Relaxed structures: Ge/Si0.5Ge0.375Sn0.125 on Si0.3125Ge0.6875(001)

Each layer is strained to the substrate's lattice, and an alloy is one quasirandom cell.

Bulk Si0.5Ge0.375Sn0.125, strained in its (001) plane (12 Ge, 16 Si and 4 Sn atoms), relaxed in r2SCAN+rVV10:
32
Lattice="7.8941 0 0 0 7.8941 0 0 0 11.3808" pbc="T T T"
Ge 7.797 0.026 0.552
Ge 0.003 3.922 0.612
Ge 4.048 0.111 0.729
Si 3.924 3.849 0.781
Si 5.978 0.152 2.075
Ge 5.932 3.8 2.069
Ge 1.941 3.927 2.155
Sn 1.921 7.888 2.168
Sn 6.024 5.948 3.478
Si 5.978 1.95 3.586
Si 1.843 5.812 3.614
Ge 1.938 2.051 3.712
Ge 4.012 1.98 5.044
Si 7.851 1.984 5.036
Si 0.067 5.902 5.107
Sn 3.865 5.916 5.106
Si 0.012 0.027 6.399
Si 7.86 3.917 6.396
Si 3.947 0.103 6.548
Si 3.991 3.847 6.538
Si 5.964 0.008 7.807
Si 1.94 0.052 7.801
Ge 1.937 3.896 7.796
Si 5.966 3.946 7.803
Si 6.028 5.908 9.104
Ge 5.963 1.997 9.208
Ge 1.87 5.95 9.151
Ge 1.93 1.946 9.251
Ge 3.944 2.015 10.637
Si 7.889 1.983 10.605
Sn 3.995 5.894 10.64
Si 7.843 5.914 10.585

A superlattice of the two layers (67 Ge, 22 Si and 7 Sn atoms), relaxed in r2SCAN:
96
Lattice="7.8941 0 0 0 7.8941 0 0 0 34.1794" pbc="T T T"
Ge 0.025 0.005 0.673
Ge 7.882 3.921 0.725
Ge 3.937 0.108 0.802
Ge 3.972 3.827 0.836
Ge 5.956 0.006 2.147
Ge 1.949 0.047 2.183
Ge 1.954 3.888 2.181
Ge 5.953 3.927 2.209
Ge 5.959 1.953 3.615
Ge 1.975 5.914 3.551
Ge 5.929 5.929 3.583
Ge 1.94 1.969 3.655
Ge 3.959 1.964 5.012
Ge 0.012 5.92 5.002
Ge 3.944 5.921 4.994
Ge 7.886 1.966 5.079
Ge 3.952 3.947 6.428
Ge 3.948 7.886 6.433
Ge 7.892 3.961 6.453
Ge 0.001 7.873 6.457
Ge 1.979 3.951 7.862
Ge 5.916 3.955 7.868
Ge 1.979 7.889 7.861
Ge 5.916 7.885 7.866
Ge 1.971 1.969 9.279
Ge 5.92 1.972 9.286
Ge 1.973 5.925 9.284
Ge 5.916 5.922 9.291
Ge 0.003 1.969 10.714
Ge 3.94 1.972 10.704
Ge 3.943 5.927 10.699
Ge 7.892 5.931 10.707
Ge 0.007 3.957 12.12
Ge 3.933 3.958 12.109
Ge 3.947 7.889 12.127
Ge 7.886 7.892 12.152
Ge 5.909 3.954 13.509
Ge 5.901 0.002 13.575
Ge 1.977 3.972 13.551
Ge 1.983 7.878 13.558
Ge 1.989 1.981 14.933
Ge 5.893 2.013 14.954
Ge 1.979 5.924 15.022
Ge 5.907 5.891 14.965
Ge 0.007 2.002 16.309
Ge 3.925 2.027 16.399
Ge 3.972 5.884 16.447
Ge 7.862 5.91 16.409
Ge 7.804 0.06 17.729
Ge 4.031 0.031 17.788
Ge 0.01 3.904 17.808
Si 3.921 3.933 17.857
Si 5.942 0.153 19.177
Ge 5.903 3.812 19.187
Ge 1.969 3.942 19.286
Sn 1.946 7.886 19.296
Sn 6.024 5.959 20.591
Si 5.941 1.952 20.686
Si 1.847 5.818 20.742
Ge 1.967 2.056 20.823
Si 7.847 1.985 22.108
Ge 4.014 1.981 22.173
Si 0.065 5.906 22.215
Sn 3.871 5.92 22.221
Si 0.01 0.036 23.487
Si 7.856 3.912 23.483
Si 3.994 3.853 23.647
Si 3.948 0.102 23.658
Si 5.968 0.01 24.898
Si 1.936 0.054 24.89
Ge 1.934 3.897 24.884
Si 5.971 3.944 24.897
Si 6.033 5.91 26.185
Ge 1.866 5.953 26.234
Ge 1.929 1.946 26.335
Ge 5.965 1.994 26.294
Ge 3.945 2.01 27.716
Si 7.89 1.98 27.684
Sn 3.998 5.897 27.716
Si 7.842 5.916 27.661
Ge 7.797 0.023 29.006
Ge 0.003 3.923 29.055
Ge 4.053 0.11 29.192
Si 3.927 3.847 29.228
Si 5.986 0.149 30.532
Ge 5.936 3.8 30.508
Ge 1.939 3.923 30.585
Sn 1.918 7.879 30.617
Sn 6.023 5.939 31.926
Si 5.989 1.957 32.028
Si 1.845 5.796 32.049
Ge 1.929 2.053 32.142
Ge 4.008 1.984 33.443
Si 7.857 1.989 33.482
Si 0.075 5.882 33.532
Sn 3.859 5.898 33.54
